Relaxed surfaces of In3O4 (Fd-3m)

Miller indices refer to the conventional cell with roughly a = 9.3 Å. A slab's termination, or an adsorbate's site, needn't be the most stable one. Unless it was free, the lattice is the bulk crystal's, which may come from another functional.

A (111) slab (24 In and 32 O atoms), relaxed in PBEsol:
56
Lattice="6.5487 0 0 0 11.3427 0 0 0 25.034" pbc="T T F"
In 4.912 2.969 7
In 1.637 4.683 7.772
In 4.912 10.405 8.574
O 4.912 1.092 8.674
O 3.419 3.687 8.71
O 6.404 3.687 8.71
O 0.073 9.386 8.741
O 3.201 9.386 8.741
O 1.637 0.941 8.947
O 1.637 6.461 8.949
O 4.912 6.58 8.904
In 0.023 7.498 9.766
In 3.251 7.498 9.766
In 1.637 10.373 9.793
In 0.016 1.916 9.874
In 3.258 1.916 9.874
In 4.912 4.715 9.882
O 1.637 8.508 11.004
O 4.912 2.799 11.102
O 0.08 0.04 11.184
O 3.195 0.04 11.184
O 1.637 2.724 11.21
O 3.417 5.722 11.247
O 6.406 5.722 11.247
O 4.912 8.385 11.186
In 1.637 4.759 11.81
In 4.912 10.366 11.949
In 1.637 0.907 12.509
In 4.912 6.654 12.525
In 1.637 8.539 13.085
In 4.912 2.803 13.224
O 0.143 1.84 13.787
O 3.132 1.84 13.787
O 4.912 4.838 13.824
O 3.354 7.521 13.849
O 6.469 7.521 13.849
O 1.637 10.519 13.848
O 1.637 4.762 13.932
O 4.912 10.396 14.03
In 1.637 2.847 15.152
In 3.291 5.646 15.16
In 6.533 5.646 15.16
In 4.912 8.532 15.241
In 3.297 0.064 15.268
In 6.526 0.064 15.268
O 1.637 0.981 16.13
O 4.912 1.101 16.085
O 4.912 6.621 16.087
O 0.145 3.875 16.324
O 3.13 3.875 16.324
O 3.348 9.519 16.293
O 6.476 9.519 16.293
O 1.637 6.469 16.36
In 1.637 8.5 16.46
In 4.912 2.879 17.262
In 1.637 4.593 18.034

A (111) slab (12 In and 16 O atoms), relaxed in PBEsol with the first 11 atoms held:
28
Lattice="6.5487 0 0 -3.2744 5.6713 0 0 0 24.3656" pbc="T T F"
O 1.637 2.836 10.996
O 3.425 0.087 11.119
O 6.398 0.087 11.119
O 4.912 2.662 11.119
In -1.637 4.726 11.849
In 4.912 0.945 12.517
In 1.637 2.836 13.185
O -0.151 1.803 13.915
O 3.425 1.803 13.915
O 1.637 4.9 13.915
O -1.637 4.726 14.038
In 1.637 2.836 6.934
In -1.637 4.726 7.776
O 1.637 1.078 8.621
O 0.115 3.714 8.621
O 3.159 3.714 8.621
O 4.912 0.945 8.823
In -0.007 1.887 9.763
In 3.281 1.887 9.763
In 1.637 4.734 9.763
In 3.277 0.002 15.285
In 6.546 0.002 15.285
In 4.912 2.832 15.285
O 4.912 0.945 16.219
O 1.637 0.855 16.337
O -0.078 3.826 16.337
O 3.353 3.826 16.337
In 1.637 2.836 16.591

A (511) slab (36 In and 48 O atoms), relaxed in PBEsol with the first 30 atoms held:
84
Lattice="6.5487 0 0 -3.2744 17.014 0 0 0 24.65" pbc="T T F"
In 1.637 2.206 10.351
O -1.637 12.462 10.735
O 0.151 3.752 10.899
O 3.124 3.752 10.899
O 1.637 12.404 10.94
In 4.912 0.315 11.019
In 1.637 5.356 11.242
In 0 13.863 11.242
In 3.274 13.863 11.242
In -1.637 10.397 11.465
O -1.637 15.323 11.544
O 0.151 6.961 11.585
O 3.124 6.961 11.585
O 1.637 15.265 11.749
In 1.637 8.507 12.133
O 1.637 1.749 12.517
O 4.912 1.691 12.722
O 0.151 10.053 12.681
O 3.124 10.053 12.681
In 4.912 6.617 12.801
In 0 3.151 13.024
In 3.274 3.151 13.024
In 1.637 11.658 13.024
In -1.637 16.699 13.247
O 1.637 4.61 13.326
O 0.151 13.262 13.367
O 3.124 13.262 13.367
O 4.912 4.552 13.531
In 1.637 14.809 13.915
O 1.637 8.051 14.299
In 1.637 4.825 7.302
O 4.912 0.012 7.355
O 1.637 0.011 7.532
O 0.113 8.682 7.647
O 3.161 8.682 7.647
In 1.637 14.705 7.618
In -0.052 1.253 7.85
In 3.326 1.253 7.85
In -1.637 9.82 7.838
O -0.18 11.388 8.035
O 3.454 11.388 8.035
O 1.637 2.67 8.248
O 4.912 2.691 8.245
In 1.637 10.18 8.227
In -1.637 12.815 8.6
O -0.2 14.43 9.127
O 3.474 14.43 9.127
O 1.637 6.05 9.209
O 4.912 6.137 9.195
In -0.004 7.536 9.399
In 3.279 7.536 9.399
In -1.637 15.997 9.388
In 4.912 4.147 9.719
O 0.149 0.627 9.983
O 3.126 0.627 9.983
O 1.637 8.894 10.045
O -1.637 8.983 9.973
O 4.912 8.047 14.276
O 0.151 16.405 14.292
O 3.123 16.405 14.292
In -1.637 12.933 14.527
In 0.008 9.502 14.832
In 3.266 9.502 14.832
In 4.912 1.013 14.867
O 1.637 10.941 15.036
O -0.193 2.605 15.133
O 3.467 2.605 15.133
In 1.637 6.03 15.085
O -1.637 10.954 15.114
In 4.912 4.176 15.643
O -0.21 5.707 16.02
O 3.484 5.707 16.02
O -1.637 14.374 16.005
O 1.637 14.36 16.034
In 4.912 7.289 16.372
In -0.042 15.77 16.423
In 3.316 15.77 16.423
O 4.912 0.026 16.741
In 1.637 2.248 16.754
O -0.25 8.827 16.782
O 3.525 8.827 16.782
O -1.637 17.004 16.947
In 1.637 12.146 17.016
In -1.637 10.369 17.573

A (100) slab (36 In and 48 O atoms), relaxed in PBEsol:
84
Lattice="9.2613 0 0 0 9.2613 0 0 0 28.2319" pbc="T T F"
In 8.104 1.158 7.064
O 2.453 0.158 8.419
O 4.493 2.157 8.419
O 7.103 4.766 8.419
O 9.105 6.81 8.419
In 4.602 0.037 8.487
In 2.344 2.278 8.487
O 0.099 2.413 8.531
O 2.066 4.38 8.545
In 9.224 4.66 8.48
In 6.983 6.917 8.48
O 4.88 7.197 8.545
O 6.847 9.164 8.531
In 5.778 3.483 9.43
In 1.168 8.094 9.43
In 2.321 4.64 10.63
In 4.625 6.937 10.63
In 6.959 0.01 10.675
In 9.248 2.306 10.675
O 2.204 2.403 10.724
O 0.087 4.521 10.721
O 6.859 7.056 10.721
O 4.742 9.173 10.724
O 9.174 0.09 10.783
O 7.033 2.225 10.783
O 4.535 4.723 10.761
O 2.411 6.854 10.761
In 3.473 1.158 11.862
In 8.104 5.788 11.859
O 7.057 0.108 12.903
O 9.15 2.207 12.903
In 4.625 4.631 12.943
O 2.421 4.739 12.872
O 4.525 6.838 12.872
In 2.321 6.946 12.943
In 0.005 0.001 12.959
In 6.941 2.314 12.959
O 4.727 2.418 13.078
O 6.839 4.529 13.067
O 0.107 7.047 13.067
O 2.219 9.159 13.078
In 1.168 3.473 14.116
In 5.778 8.104 14.116
O 6.839 2.417 15.165
O 4.727 4.528 15.154
O 2.219 7.048 15.154
O 0.107 9.16 15.165
In 2.321 0 15.289
In 4.625 2.315 15.289
In 6.941 4.631 15.273
O 9.15 4.739 15.329
O 7.057 6.838 15.329
In 0.005 6.945 15.273
O 4.525 0.108 15.36
O 2.421 2.207 15.36
In 8.104 1.158 16.373
In 3.473 5.788 16.37
O 7.033 4.721 17.449
O 9.174 6.856 17.449
O 2.411 0.092 17.471
O 4.535 2.223 17.471
O 0.087 2.425 17.511
O 2.204 4.542 17.508
O 4.742 7.034 17.508
O 6.859 9.152 17.511
In 4.625 0.009 17.602
In 2.321 2.306 17.602
In 9.248 4.64 17.557
In 6.959 6.936 17.557
In 5.778 3.463 18.802
In 1.168 8.113 18.802
O 2.066 2.566 19.687
O 0.099 4.533 19.701
In 2.344 4.668 19.745
In 4.602 6.909 19.745
O 6.847 7.043 19.701
O 4.88 9.01 19.687
In 6.983 0.029 19.752
O 9.105 0.136 19.813
O 7.103 2.18 19.813
In 9.224 2.286 19.752
O 4.493 4.789 19.813
O 2.453 6.788 19.813
In 8.104 5.788 21.168

A (100) slab (18 In and 24 O atoms), relaxed in PBEsol with the first 14 atoms held:
42
Lattice="6.5487 0 0 0 6.5487 0 0 0 27.1808" pbc="T T F"
O 3.425 3.274 11.801
O 6.398 3.274 11.801
In 4.912 1.637 11.907
In 4.912 4.912 11.907
O 3.425 0 12.014
O 6.398 0 12.014
In 1.637 3.274 13.065
O 4.912 1.486 14.116
O 4.912 5.062 14.116
In 0 0 14.223
In 3.274 0 14.223
O 1.637 1.486 14.329
O 1.637 5.062 14.329
In 4.912 3.274 15.38
O 0.227 0 7.423
O 3.047 0 7.423
In 1.637 1.617 7.467
O 0.266 3.274 7.513
O 3.009 3.274 7.513
In 1.637 4.932 7.467
In 4.912 0 8.362
In 3.3 3.274 9.585
In 6.523 3.274 9.585
O 4.912 1.739 9.721
O 1.637 1.773 9.711
O 1.637 4.776 9.711
O 4.912 4.81 9.721
In 1.637 0 10.81
O 0.139 0 16.422
O 3.135 0 16.422
In 1.637 1.626 16.543
O 0.15 3.274 16.539
O 3.125 3.274 16.539
In 1.637 4.922 16.543
In 4.912 0 17.747
O 1.637 1.854 18.7
O 1.637 4.695 18.7
O 4.912 1.824 18.819
In 3.336 3.274 18.763
In 6.487 3.274 18.763
O 4.912 4.725 18.819
In 1.637 0 20.151
